Relaxed point defects in MgZn2P2 (P-3m1)

Each is one defect in a periodic cell, named by the atoms that it adds and removes. Nearby atoms may have rearranged, and its site needn't be the most stable one. Unless it was free, the lattice is the bulk crystal's, which may come from another functional.

One P vacancy (Mg12P23Zn24, charge -3), loosely relaxed in r2SCAN:
59
Lattice="7.8431 0 -6.4841 -3.9215 6.7923 -6.4841 3.9215 6.7923 6.4841" pbc="T T T"
Zn 3.901 4.54 -8.865
Zn 5.614 7.851 -8.898
P 5.931 5.574 -8.134
P 1.993 5.691 -8.011
Zn 3.647 8.89 -8.009
Mg 0.116 6.928 -6.573
Mg 5.906 3.329 -6.539
Mg 1.957 3.452 -6.536
Mg 3.98 6.74 -6.494
Mg 7.772 6.753 -6.532
Mg 5.703 10.157 -6.446
P 7.771 4.54 -5.062
P -1.944 7.862 -5.077
P 5.926 1.124 -5.033
P -0.02 4.505 -4.942
P 3.903 4.49 -4.914
P 5.835 7.911 -4.855
P 7.762 11.317 -4.932
P 1.91 7.927 -4.807
P 3.923 11.353 -4.825
Zn -1.995 5.649 -4.173
Zn 1.952 5.64 -4.111
Zn 5.87 5.626 -4.099
Zn -0.112 8.987 -4.078
Zn 3.866 9.064 -4.073
Zn 7.804 9.052 -4.135
Zn 4.074 2.177 -4.028
Zn 7.825 2.219 -4.006
Zn 5.863 12.623 -3.944
Zn 2.026 1.155 -2.407
Zn 7.674 4.326 -2.413
Zn 0.01 4.454 -2.431
Zn 3.928 4.54 -2.369
Zn 9.757 7.842 -2.445
Zn -0.05 11.303 -2.395
Zn 1.829 7.925 -2.339
Zn 5.832 7.964 -2.344
Zn 3.952 11.36 -2.306
P -0.004 2.169 -1.684
P 9.697 5.569 -1.663
P 3.985 2.292 -1.613
P 1.942 5.64 -1.587
P 5.856 5.739 -1.566
P -0.195 9.042 -1.576
P 3.828 9.087 -1.554
P 7.85 9.056 -1.616
P 1.923 12.451 -1.619
Mg 1.985 3.307 -0.113
Mg 11.714 6.789 -0.051
Mg 5.899 3.44 0.016
Mg 3.913 6.781 -0.017
Mg 7.89 6.781 -0.007
Mg 1.877 10.216 -0.013
P 1.918 7.891 1.528
P 5.909 7.905 1.545
P 3.87 4.481 1.558
Zn 1.853 5.582 2.31
Zn 3.917 9.017 2.298
Zn 5.825 5.637 2.359

One P vacancy (Mg12P23Zn24, charge +1), relaxed in r2SCAN:
59
Lattice="7.8431 0 -6.4841 -3.9215 6.7923 -6.4841 3.9215 6.7923 6.4841" pbc="T T T"
Zn 5.747 8.019 -8.852
Zn 3.956 4.531 -8.833
Zn 2.127 8.024 -8.841
P 2 5.73 -8.1
P 5.882 5.738 -8.045
Mg 1.974 3.398 -6.481
Mg 5.901 3.371 -6.459
Mg 0.025 6.767 -6.512
Mg 3.917 6.636 -6.413
Mg 6.033 10.279 -6.406
P 1.962 7.926 -4.965
P 5.846 7.936 -4.976
P 3.917 11.304 -4.974
P 5.916 1.154 -4.894
P -0.009 4.518 -4.907
P 3.905 4.49 -4.884
P 7.832 4.454 -4.893
P -2.009 7.948 -4.874
P 7.868 11.336 -4.867
Zn 3.928 2.214 -4.097
Zn -1.929 5.685 -4.092
Zn 1.951 5.653 -4.113
Zn 5.89 5.65 -4.139
Zn -0.025 9.041 -4.126
Zn 7.828 9.05 -4.117
Zn 3.903 9.052 -4.115
Zn 5.871 12.469 -4.125
Zn 7.828 2.25 -3.896
Zn 1.989 1.139 -2.409
Zn 7.855 4.382 -2.4
Zn 0 4.535 -2.382
Zn 3.916 4.531 -2.367
Zn 1.931 7.936 -2.407
Zn 5.875 7.937 -2.414
Zn 9.793 7.896 -2.403
Zn 3.94 11.336 -2.417
Zn 0.021 11.353 -2.386
P 0.02 2.243 -1.607
P 4.007 2.255 -1.579
P 5.933 5.622 -1.631
P 9.782 5.596 -1.593
P 1.961 5.679 -1.585
P 7.847 9.045 -1.589
P -0.058 9.084 -1.611
P 3.911 9.084 -1.596
P 1.985 12.465 -1.595
Mg 0.009 0.035 0.017
Mg 1.938 3.371 0.016
Mg 0.016 6.824 -0.03
Mg 3.918 6.781 -0.005
Mg 7.826 6.796 -0.032
Mg 1.95 10.207 0
Mg 5.735 3.479 0.066
P 3.889 4.534 1.579
P 1.934 7.906 1.564
P 5.881 7.911 1.556
Zn 1.915 5.646 2.358
Zn 5.872 5.653 2.359
Zn 3.909 9.032 2.36

One P vacancy (Mg12P23Zn24, charge -1), loosely relaxed in r2SCAN:
59
Lattice="7.8431 0 -6.4841 -3.9215 6.7923 -6.4841 3.9215 6.7923 6.4841" pbc="T T T"
Zn 5.522 7.908 -8.899
Zn 3.918 4.544 -8.809
Zn 2.932 8.456 -8.414
P 5.926 5.635 -8.068
P 2.069 5.892 -8.074
Mg 0.058 6.843 -6.565
Mg 1.99 3.429 -6.486
Mg 5.938 3.356 -6.494
Mg 7.823 6.77 -6.515
Mg 4.01 6.566 -6.381
Mg 5.919 10.281 -6.409
P -1.905 7.833 -5.058
P 5.902 1.135 -5.027
P 5.823 7.93 -4.982
P 0.001 4.5 -4.943
P 3.908 4.465 -4.865
P 1.982 7.926 -4.921
P 7.828 11.336 -4.881
P 3.947 11.355 -4.886
P 7.8 4.391 -4.795
Zn 7.895 2.084 -4.197
Zn 7.807 9.048 -4.151
Zn -1.935 5.644 -4.127
Zn 5.897 5.622 -4.052
Zn 1.959 5.651 -4.112
Zn -0.059 8.996 -4.131
Zn 3.886 9.097 -4.097
Zn 4.027 2.171 -4.033
Zn 5.887 12.585 -4.028
Zn 2.008 1.173 -2.396
Zn 0.006 4.501 -2.427
Zn 9.756 7.87 -2.423
Zn 1.883 7.974 -2.378
Zn 5.797 8.013 -2.421
Zn -0.035 11.299 -2.416
Zn 3.97 11.454 -2.357
Zn 3.912 4.54 -2.302
Zn 7.647 4.17 -2.037
P 0 2.218 -1.652
P 4.027 2.265 -1.617
P 9.715 5.574 -1.628
P 1.926 5.694 -1.583
P 5.825 5.8 -1.594
P -0.18 9.038 -1.633
P 7.814 9.057 -1.633
P 3.868 9.191 -1.59
P 1.926 12.47 -1.629
Mg 1.997 3.326 -0.07
Mg 11.705 6.767 -0.078
Mg 5.84 3.478 0.028
Mg 3.929 6.823 -0.018
Mg 7.833 6.817 -0.044
Mg 1.889 10.229 -0.025
P 3.884 4.494 1.543
P 1.918 7.873 1.542
P 5.899 7.913 1.557
Zn 5.841 5.648 2.343
Zn 3.912 9.014 2.325
Zn 1.873 5.577 2.367

One P vacancy (Mg12P23Zn24, charge -2, atomic moments summing to 0.5 μB), loosely relaxed in r2SCAN:
59
Lattice="7.8431 0 -6.4841 -3.9215 6.7923 -6.4841 3.9215 6.7923 6.4841" pbc="T T T"
Zn 3.909 4.527 -8.851
Zn 5.639 7.834 -8.907
P 5.938 5.567 -8.1
Zn 3.596 8.841 -8.065
P 1.996 5.698 -8.028
Mg 0.109 6.898 -6.591
Mg 5.904 3.318 -6.513
Mg 1.957 3.449 -6.542
Mg 3.982 6.632 -6.491
Mg 7.794 6.747 -6.521
Mg 5.812 10.235 -6.441
P 5.914 1.133 -4.997
P -1.933 7.842 -5.039
P -0.014 4.49 -4.945
P 3.891 4.477 -4.893
P 7.786 4.462 -4.925
P 1.934 7.929 -4.872
P 5.831 7.92 -4.932
P 3.928 11.347 -4.87
P 7.782 11.323 -4.908
Zn -1.97 5.622 -4.161
Zn 7.86 2.155 -4.086
Zn 5.859 5.627 -4.098
Zn 1.942 5.65 -4.124
Zn -0.083 9.002 -4.11
Zn 7.801 9.047 -4.147
Zn 3.871 9.072 -4.101
Zn 4.045 2.175 -4.004
Zn 5.857 12.601 -3.959
Zn 2.002 1.152 -2.4
Zn 0.015 4.454 -2.436
Zn 1.842 7.944 -2.373
Zn 9.752 7.87 -2.441
Zn 5.817 7.994 -2.393
Zn -0.037 11.305 -2.408
Zn 7.675 4.377 -2.257
Zn 3.896 4.546 -2.346
Zn 3.948 11.363 -2.328
P -0.015 2.181 -1.654
P 3.957 2.293 -1.593
P 9.727 5.598 -1.639
P 1.915 5.673 -1.585
P 5.819 5.779 -1.591
P -0.177 9.043 -1.6
P 7.829 9.043 -1.621
P 3.833 9.097 -1.579
P 1.929 12.45 -1.618
Mg 1.974 3.318 -0.096
Mg 5.841 3.473 -0.01
Mg 3.909 6.803 -0.015
Mg 7.869 6.814 -0.006
Mg 11.711 6.785 -0.043
Mg 1.877 10.211 -0.026
P 1.913 7.884 1.531
P 3.87 4.494 1.553
P 5.902 7.907 1.552
Zn 1.866 5.59 2.337
Zn 3.912 9.008 2.311
Zn 5.835 5.641 2.352

One Zn vacancy (Mg12P24Zn23, charge -2), loosely relaxed in r2SCAN:
59
Lattice="7.8431 0 -6.4841 -3.9215 6.7923 -6.4841 3.9215 6.7923 6.4841" pbc="T T T"
Zn 2.104 8.024 -9.038
Zn 5.761 7.997 -9.024
Zn 3.936 4.557 -8.85
P 1.983 5.721 -8.066
P 5.893 5.707 -8.087
P 3.938 9.07 -7.99
Mg 1.982 3.429 -6.494
Mg 3.93 6.85 -6.495
Mg 2.004 10.151 -6.493
Mg 5.83 10.174 -6.492
Mg 7.823 0.121 -6.405
Mg 5.983 3.339 -6.4
Mg -0.011 6.847 -6.441
Mg 7.804 6.759 -6.437
P 5.829 1.094 -4.971
P 7.82 4.552 -4.959
P -1.943 7.898 -4.961
P -0.001 4.508 -4.917
P 3.91 4.521 -4.907
P 1.973 7.914 -4.866
P 5.855 7.933 -4.869
P 3.89 11.289 -4.864
P 7.814 11.308 -4.911
Zn 3.92 2.23 -4.143
Zn 1.952 5.645 -4.095
Zn -1.967 5.665 -4.142
Zn 5.891 5.651 -4.117
Zn -0.024 9.018 -4.106
Zn 3.913 9.05 -4.055
Zn 7.828 9.05 -4.094
Zn 5.856 12.462 -4.113
Zn 7.86 4.394 -2.537
Zn 1.992 1.162 -2.377
Zn 3.942 4.536 -2.362
Zn 0.001 4.564 -2.377
Zn 9.816 7.925 -2.375
Zn -0.002 11.33 -2.36
Zn 1.951 7.943 -2.336
Zn 5.918 7.923 -2.339
Zn 3.942 11.363 -2.332
P 0.017 2.287 -1.62
P 3.973 2.269 -1.606
P 1.981 5.668 -1.568
P 5.932 5.65 -1.58
P 9.795 5.659 -1.605
P -0.025 9.055 -1.576
P 7.873 9.085 -1.568
P 1.959 12.477 -1.567
P 3.943 9.074 -1.547
Mg 3.936 6.761 -0.004
Mg 7.876 6.767 0.04
Mg 1.923 10.196 -0.007
Mg 1.867 3.33 0.091
P 3.904 4.504 1.576
P 1.947 7.935 1.571
P 5.843 7.9 1.573
Zn 1.922 5.649 2.345
Zn 5.857 5.639 2.397
Zn 3.908 9.049 2.355

One interstitial P atom (Mg12P25Zn24, charge +1), loosely relaxed in r2SCAN:
61
Lattice="7.8431 0 -6.4841 -3.9215 6.7923 -6.4841 3.9215 6.7923 6.4841" pbc="T T T"
Zn 3.984 4.564 -8.897
Zn 1.889 7.85 -8.922
Zn 6.052 7.831 -8.862
P 1.923 5.577 -8.211
P 5.981 5.594 -8.059
P 4.009 8.467 -7.964
P 3.486 10.359 -7.16
Mg 5.928 3.368 -6.476
Mg -0.005 6.724 -6.533
Mg 6.152 10.174 -6.511
Mg 3.884 6.532 -6.407
Mg 1.314 9.837 -6.31
P 3.966 11.204 -5.092
P 0.026 4.469 -4.96
P 5.903 7.949 -4.981
P 5.904 1.099 -4.926
P 3.91 4.477 -4.895
P 1.917 7.811 -4.874
P -1.947 7.878 -4.915
P 7.925 11.303 -4.939
P 7.832 4.448 -4.747
Zn 5.911 12.377 -4.261
Zn 3.92 2.208 -4.204
Zn 3.88 8.985 -4.155
Zn -1.891 5.614 -4.117
Zn 1.946 5.561 -4.058
Zn 5.841 5.695 -4.131
Zn 7.869 9.039 -4.116
Zn 7.867 2.179 -3.987
Zn -0.031 8.998 -4.013
Zn 1.932 1.13 -2.457
Zn 5.882 8.121 -2.499
Zn 0.05 4.499 -2.406
Zn 7.853 5.032 -2.401
Zn 1.986 7.863 -2.364
Zn 9.884 8.022 -2.394
Zn 0.02 11.334 -2.388
Zn 3.997 4.564 -2.339
Zn 3.876 11.279 -2.264
P 3.885 2.236 -1.692
P 1.981 12.475 -1.691
P 0.071 2.3 -1.566
P 9.928 5.801 -1.559
P 5.797 5.974 -1.65
P 0.069 9.063 -1.576
P 3.884 9.076 -1.631
P 7.891 9.116 -1.603
P 1.979 5.634 -1.541
Mg 7.85 6.907 -0.074
Mg 5.891 10.14 -0.056
Mg 0.047 0.06 -0.011
Mg 1.899 3.409 0.033
Mg 0.01 6.752 0.017
Mg 3.915 6.859 -0.038
Mg 1.993 10.191 -0.023
P 5.873 7.886 1.527
P 3.869 4.501 1.613
P 1.973 7.908 1.557
Zn 5.922 5.589 2.225
Zn 1.967 5.686 2.394
Zn 3.936 9.033 2.358

One interstitial P atom (Mg12P25Zn24, charge +3), loosely relaxed in r2SCAN:
61
Lattice="7.8431 0 -6.4841 -3.9215 6.7923 -6.4841 3.9215 6.7923 6.4841" pbc="T T T"
P 4.712 6.517 -9.9
Zn 2.006 7.961 -8.873
Zn 3.842 4.369 -8.564
P 5.851 5.725 -8.222
P 1.933 5.664 -8.1
P 3.924 9.16 -8.082
Zn 5.9 8.008 -7.563
Mg 7.638 0.26 -6.618
Mg 0.244 6.927 -6.588
Mg 5.851 3.314 -6.431
Mg 3.678 6.718 -6.389
Mg 5.81 10.509 -6.39
Zn -1.912 5.555 -5.607
P 0.014 4.471 -4.951
P 7.795 4.568 -4.968
P 5.904 7.988 -5.003
P 5.844 1.154 -4.894
P 3.892 4.516 -4.933
P 1.921 7.941 -4.887
P 3.822 11.319 -4.863
P -2.011 7.819 -4.827
P 7.872 11.404 -4.69
Zn 5.85 5.699 -4.158
Zn 3.929 9.036 -4.154
Zn 3.87 2.244 -4.096
Zn 7.814 2.355 -4.087
Zn 1.937 5.664 -4.148
Zn 7.873 9.016 -4.062
Zn 5.748 12.49 -4.11
Zn -0.086 8.959 -3.95
Zn -0.038 4.629 -2.528
Zn 3.941 4.537 -2.412
Zn 7.84 4.627 -2.407
Zn 1.996 7.907 -2.408
Zn 5.879 7.906 -2.364
Zn 9.843 7.966 -2.357
Zn 1.949 1.151 -2.337
Zn -0.021 11.337 -2.335
Zn 3.855 11.325 -2.338
P 3.92 2.284 -1.582
P 0.001 2.387 -1.58
P 1.971 5.668 -1.632
P 5.873 5.676 -1.614
P 9.804 5.706 -1.568
P 3.957 9.045 -1.636
P 7.837 8.951 -1.546
P 0.066 9.078 -1.512
P 1.926 12.483 -1.531
Mg 1.931 3.522 -0.089
Mg 5.865 3.382 -0.021
Mg 3.942 6.748 -0.018
Mg 7.773 6.775 0.037
Mg 2.064 9.807 -0.05
Mg 5.801 10.131 0.043
Mg 0.29 6.743 0.062
P 3.843 4.415 1.607
P 1.984 7.877 1.644
P 5.837 7.88 1.621
Zn 5.76 5.624 2.304
Zn 1.951 5.6 2.396
Zn 3.917 9.037 2.412

One interstitial P atom (Mg12P25Zn24, charge -1), loosely relaxed in r2SCAN:
61
Lattice="7.8431 0 -6.4841 -3.9215 6.7923 -6.4841 3.9215 6.7923 6.4841" pbc="T T T"
Zn 1.687 7.804 -8.999
Zn 3.958 4.541 -8.84
Zn 6.158 7.78 -8.825
P 3.234 9.416 -8.508
P 6.002 5.503 -8.066
P 1.957 5.648 -8.074
P 4.686 8.59 -7.295
Mg 5.877 3.372 -6.489
Mg -0.034 6.822 -6.468
Mg 7.793 6.818 -6.464
Mg 3.82 6.497 -6.413
Mg 6.101 10.349 -6.42
P 5.747 1.018 -5.021
P 7.827 4.592 -5.009
P 0.022 4.475 -4.893
P 1.935 7.873 -4.932
P 3.894 11.293 -4.901
P 7.895 11.285 -4.869
P 3.909 4.455 -4.849
P -2.006 7.912 -4.781
P 5.989 7.865 -4.72
Zn 7.71 2.263 -4.304
Zn 3.969 8.993 -4.318
Zn 3.83 2.18 -4.126
Zn -1.913 5.612 -4.063
Zn 1.951 5.63 -4.057
Zn 5.854 5.638 -4.056
Zn 0.028 9.017 -4.065
Zn 5.893 12.377 -4.115
Zn 7.882 9.02 -4.003
Zn 7.813 4.763 -2.508
Zn 1.866 1.078 -2.371
Zn 2.105 7.928 -2.435
Zn 0.035 11.264 -2.386
Zn 3.916 11.3 -2.411
Zn 0.074 4.424 -2.34
Zn 3.931 4.508 -2.315
Zn 9.808 7.91 -2.305
Zn 5.94 7.976 -2.299
P 3.754 2.219 -1.586
P 9.83 5.616 -1.609
P 1.992 5.66 -1.566
P 0.231 9.032 -1.559
P 3.992 9.087 -1.595
P -0.007 2.195 -1.499
P 5.836 5.751 -1.527
P 7.896 9.089 -1.491
P 1.971 12.429 -1.542
Mg 1.938 3.371 0.015
Mg 5.797 3.44 -0.028
Mg 7.806 6.709 -0.017
Mg 3.899 6.861 -0.03
Mg 2.076 10.112 -0.009
Mg 5.851 10.139 0.003
Mg 0.037 13.524 0.023
P 3.928 4.468 1.576
P 1.973 7.893 1.629
P 5.806 7.867 1.581
Zn 1.987 5.609 2.338
Zn 5.876 5.623 2.398
Zn 3.899 9.012 2.443

One interstitial P atom (Mg12P25Zn24, charge -3), loosely relaxed in r2SCAN:
61
Lattice="7.8431 0 -6.4841 -3.9215 6.7923 -6.4841 3.9215 6.7923 6.4841" pbc="T T T"
Mg 3.782 6.756 -12.797
P 3.786 7.65 -10.214
Zn 3.93 4.482 -8.89
Zn 5.633 8.004 -8.743
Zn 2.237 8.072 -8.608
P 1.997 5.606 -8.011
P 5.873 5.591 -7.99
P 3.991 9.297 -7.494
Mg 0.227 6.702 -6.605
Mg 5.817 3.306 -6.482
Mg 7.806 6.762 -6.468
Mg 3.976 6.795 -6.412
Mg 1.963 10.199 -6.31
Mg 5.911 10.318 -6.294
P 5.372 0.919 -5.446
P -1.437 7.894 -5.31
Zn 8.436 2.461 -4.983
P -0.084 4.512 -4.854
P 3.858 4.535 -4.95
P 7.819 4.613 -4.897
P 7.831 11.23 -4.876
P 5.891 7.844 -4.821
P 2.045 7.886 -4.834
P 3.874 11.301 -4.706
Zn 3.914 2.192 -4.242
Zn 1.887 5.627 -4.115
Zn 5.835 5.591 -4.071
Zn -2.072 5.893 -4.098
Zn 3.953 9.021 -4.072
Zn 7.829 8.989 -4.092
Zn 5.836 12.612 -4.06
Zn 0.076 9.023 -4.018
Zn 3.901 4.519 -2.507
Zn 7.841 4.394 -2.408
Zn 1.984 1.103 -2.339
Zn -0.032 4.524 -2.348
Zn 1.959 7.911 -2.342
Zn 5.867 7.893 -2.328
Zn 9.821 7.905 -2.264
Zn -0.028 11.259 -2.347
Zn 3.882 11.35 -2.279
P 4.047 2.243 -1.814
P 1.972 5.628 -1.568
P 5.805 5.609 -1.573
P 9.811 5.628 -1.619
P -0.055 8.984 -1.562
P 7.818 9.041 -1.616
P 0.055 2.274 -1.527
P 3.896 9.042 -1.512
P 1.875 12.436 -1.516
Mg 2.374 3.395 -0.251
Mg 7.541 6.535 -0.04
Mg 3.886 6.813 0.043
Mg 5.833 10.168 0.029
Mg 1.902 10.161 0.067
P 3.939 4.503 1.57
P 1.932 7.875 1.606
P 5.742 7.913 1.615
Zn 1.986 5.62 2.413
Zn 3.846 9.047 2.414
Zn 5.83 5.663 2.476

One interstitial P atom (Mg12P25Zn24, charge +2, atomic moments summing to 0.5 μB), loosely relaxed in r2SCAN:
61
Lattice="7.8431 0 -6.4841 -3.9215 6.7923 -6.4841 3.9215 6.7923 6.4841" pbc="T T T"
P 4.91 6.81 -9.647
Zn 3.91 4.424 -8.931
Zn 2.001 7.949 -8.81
P 2.011 5.655 -8.067
P 5.966 5.686 -8.105
P 3.863 9.257 -8.036
Zn 5.863 8.058 -7.606
Mg 7.647 0.188 -6.58
Mg 0.203 6.836 -6.557
Mg 5.795 3.308 -6.457
Mg 5.737 10.522 -6.428
Mg 3.752 6.605 -6.338
Zn -2.033 5.529 -5.359
P 7.787 4.573 -4.988
P 5.812 7.895 -5.008
P 5.851 1.136 -4.871
P 3.885 4.441 -4.886
P -0.002 4.484 -4.936
P 1.95 7.911 -4.916
P 7.729 11.18 -4.943
P -1.978 7.86 -4.81
P 3.846 11.371 -4.832
Zn 5.82 5.663 -4.15
Zn 7.803 8.927 -4.162
Zn 3.92 9.077 -4.159
Zn 7.773 2.386 -4.092
Zn 1.949 5.645 -4.124
Zn 5.867 12.468 -4.08
Zn 3.862 2.193 -4.043
Zn -0.027 8.983 -4.024
Zn 0.027 4.591 -2.505
Zn 3.969 4.504 -2.368
Zn 7.844 4.673 -2.448
Zn 2 7.898 -2.436
Zn 5.851 7.933 -2.377
Zn 9.808 7.983 -2.388
Zn 1.934 1.136 -2.318
Zn -0.004 11.339 -2.327
Zn 3.899 11.363 -2.323
P -0.007 2.354 -1.565
P 2.016 5.664 -1.617
P 5.885 5.703 -1.61
P 9.808 5.726 -1.608
P 7.82 9.021 -1.596
P 0.049 9.056 -1.6
P 3.931 9.073 -1.624
P 3.906 2.254 -1.534
P 1.945 12.477 -1.487
Mg 1.93 3.521 -0.069
Mg 1.954 9.87 -0.083
Mg 5.859 3.43 0.029
Mg 0.232 6.727 -0.004
Mg 3.951 6.766 -0.012
Mg 7.788 6.809 0.024
Mg 5.834 10.157 0.01
P 3.878 4.45 1.596
P 1.972 7.867 1.598
P 5.832 7.886 1.615
Zn 1.956 5.606 2.364
Zn 5.781 5.65 2.38
Zn 3.899 9.033 2.391

One interstitial Mg atom (Mg13P24Zn24, charge +2), relaxed in r2SCAN:
61
Lattice="7.8431 0 -6.4841 -3.9215 6.7923 -6.4841 3.9215 6.7923 6.4841" pbc="T T T"
Mg 3.92 6.793 -9.727
Zn 3.938 4.343 -8.75
Zn 1.82 8.048 -8.73
Zn 6.043 8.027 -8.725
P 2.01 5.694 -8.128
P 5.872 5.681 -8.128
P 3.936 9.062 -8.124
Mg 5.88 3.396 -6.485
Mg -0.002 6.792 -6.484
Mg 5.88 10.189 -6.485
Mg 3.908 6.777 -6.378
P 0.068 4.468 -4.955
P 7.831 4.62 -4.95
P 3.918 4.494 -4.925
P 1.924 7.906 -4.931
P 5.864 7.926 -4.939
P 3.822 11.263 -4.941
P 5.889 1.111 -4.841
P -2.012 7.889 -4.843
P 7.826 11.316 -4.847
Zn 7.824 2.449 -4.224
Zn -1.823 5.535 -4.237
Zn 5.719 12.348 -4.243
Zn 3.887 2.244 -4.083
Zn 1.972 5.655 -4.111
Zn 5.848 5.664 -4.113
Zn -0.013 9.05 -4.098
Zn 3.9 9.021 -4.107
Zn 7.83 9.01 -4.093
Zn 1.945 1.139 -2.376
Zn 0.032 4.547 -2.401
Zn 3.922 4.562 -2.4
Zn 7.851 4.575 -2.396
Zn 1.998 7.938 -2.407
Zn 5.874 7.915 -2.411
Zn 9.833 7.921 -2.376
Zn 3.931 11.327 -2.388
Zn 0.02 11.356 -2.377
P -0.001 2.298 -1.562
P 1.967 5.695 -1.596
P 5.883 5.661 -1.597
P 3.957 9.071 -1.595
P 1.995 12.473 -1.555
P 3.848 2.324 -1.531
P 9.819 5.658 -1.549
P 7.851 8.967 -1.538
P 0.096 9.113 -1.545
Mg 5.823 3.42 -0.004
Mg 1.937 3.461 0.003
Mg 0.042 6.835 -0.01
Mg 3.92 6.792 -0.001
Mg 7.798 6.75 0.007
Mg 5.903 10.123 -0.005
Mg 2.017 10.166 0.001
P 3.884 4.513 1.593
P 1.954 7.924 1.593
P 5.872 7.89 1.594
Zn 5.842 5.647 2.406
Zn 1.966 5.669 2.406
Zn 3.916 9.023 2.396
Mg 3.932 6.807 6.376

One interstitial Zn atom (Mg12P24Zn25, charge +2), loosely relaxed in r2SCAN:
61
Lattice="7.8431 0 -6.4841 -3.9215 6.7923 -6.4841 3.9215 6.7923 6.4841" pbc="T T T"
Zn 3.954 4.528 -8.889
Zn 1.993 7.921 -8.904
Zn 5.912 7.93 -8.769
P 1.988 5.658 -8.096
P 5.904 5.671 -8.073
P 3.95 9.064 -8.093
Mg 0.044 6.351 -6.564
Mg 5.859 3.407 -6.521
Mg 3.926 6.771 -6.514
Mg 7.798 6.761 -6.424
Mg 5.848 10.221 -6.438
Zn -0.089 8.998 -5.981
P 5.891 1.112 -4.937
P -0.025 4.447 -4.89
P 3.863 4.534 -4.94
P 7.754 4.541 -4.881
P -1.929 7.943 -4.863
P 1.849 7.927 -4.893
P 5.821 7.916 -4.901
P 3.919 11.323 -4.919
P 7.841 11.32 -4.904
Zn 3.892 2.233 -4.371
Zn 7.824 2.272 -4.129
Zn -1.96 5.647 -4.117
Zn 1.908 5.636 -4.129
Zn 5.796 5.666 -4.104
Zn 3.867 9.049 -4.141
Zn 7.82 9.038 -4.126
Zn 5.887 12.448 -4.128
Zn 0.03 9.083 -3.618
Zn 1.986 1.149 -2.422
Zn -0.013 4.54 -2.401
Zn 3.923 4.555 -2.418
Zn 7.858 4.557 -2.391
Zn 9.808 7.935 -2.377
Zn 5.894 7.963 -2.4
Zn 3.929 11.316 -2.437
Zn 1.974 7.94 -2.27
Zn 0.008 11.344 -2.249
P 3.968 2.288 -1.747
P 0.023 2.268 -1.586
P 1.969 5.68 -1.604
P 5.883 5.696 -1.599
P 9.813 5.67 -1.586
P 3.928 9.081 -1.61
P 7.86 9.069 -1.591
P 1.979 12.471 -1.614
P 0.02 9.073 -1.35
Mg 1.605 3.645 -0.055
Mg 6.146 3.561 -0.129
Mg 5.88 10.156 -0.054
Mg 0 0.01 -0.01
Mg 3.915 6.815 -0.027
Mg 7.849 6.795 -0.046
Mg 2.005 10.177 0.051
P 5.834 7.869 1.541
P 3.878 4.423 1.601
P 1.942 7.871 1.594
Zn 5.859 5.618 2.336
Zn 1.932 5.619 2.388
Zn 3.904 8.986 2.389

P in place of one Mg atom (Mg11P25Zn24, charge +1), loosely relaxed in r2SCAN:
60
Lattice="7.8431 0 -6.4841 -3.9215 6.7923 -6.4841 3.9215 6.7923 6.4841" pbc="T T T"
Zn 3.944 4.499 -8.868
Zn 5.954 7.946 -8.908
Zn 2.069 7.9 -8.723
P 1.979 5.645 -8.082
P 5.879 5.692 -8.081
P 4.01 9.088 -8.078
Mg 5.837 3.521 -6.504
Mg -0.038 6.793 -6.507
Mg 3.943 6.793 -6.465
Mg 7.799 6.797 -6.485
Mg 1.965 10.185 -6.473
Mg 5.961 10.18 -6.444
P 5.937 1.07 -5.038
P 3.95 11.269 -4.972
P 3.914 4.531 -4.923
P -1.943 7.933 -4.933
P 1.945 7.895 -4.904
P 5.87 7.902 -4.89
P 7.832 11.271 -4.874
P -0.008 4.458 -4.829
P 7.866 4.526 -4.831
Zn -2.012 5.676 -4.251
Zn 3.878 2.281 -4.168
Zn 7.858 2.228 -4.09
Zn 1.949 5.648 -4.113
Zn 5.872 5.655 -4.103
Zn -0.007 9.034 -4.079
Zn 3.904 9.026 -4.101
Zn 7.798 9.058 -4.081
Zn 5.893 12.415 -4.118
Zn 9.729 7.976 -2.528
Zn 3.937 4.538 -2.401
Zn -0.033 4.629 -2.398
Zn 7.808 4.553 -2.358
Zn 1.985 7.922 -2.361
Zn 5.901 7.945 -2.379
Zn 3.936 11.316 -2.445
Zn 1.974 1.093 -2.319
Zn 0.06 11.333 -2.33
P 4.008 2.252 -1.699
P 1.97 5.614 -1.567
P 5.88 5.677 -1.574
P 0.05 9.057 -1.553
P 3.96 9.062 -1.576
P 2.04 12.426 -1.588
P -0.023 2.165 -1.478
P 9.923 5.764 -1.499
P 7.87 9.034 -1.511
P 11.265 7.131 -0.171
Mg 3.941 6.768 -0.002
Mg 7.747 6.763 0.005
Mg 5.864 10.183 -0.002
Mg 1.929 10.254 -0.011
Mg 1.98 3.394 0.06
P 1.914 7.898 1.54
P 3.946 4.512 1.604
P 5.868 7.879 1.624
Zn 3.89 8.978 2.298
Zn 5.937 5.599 2.407
Zn 2.013 5.664 2.353
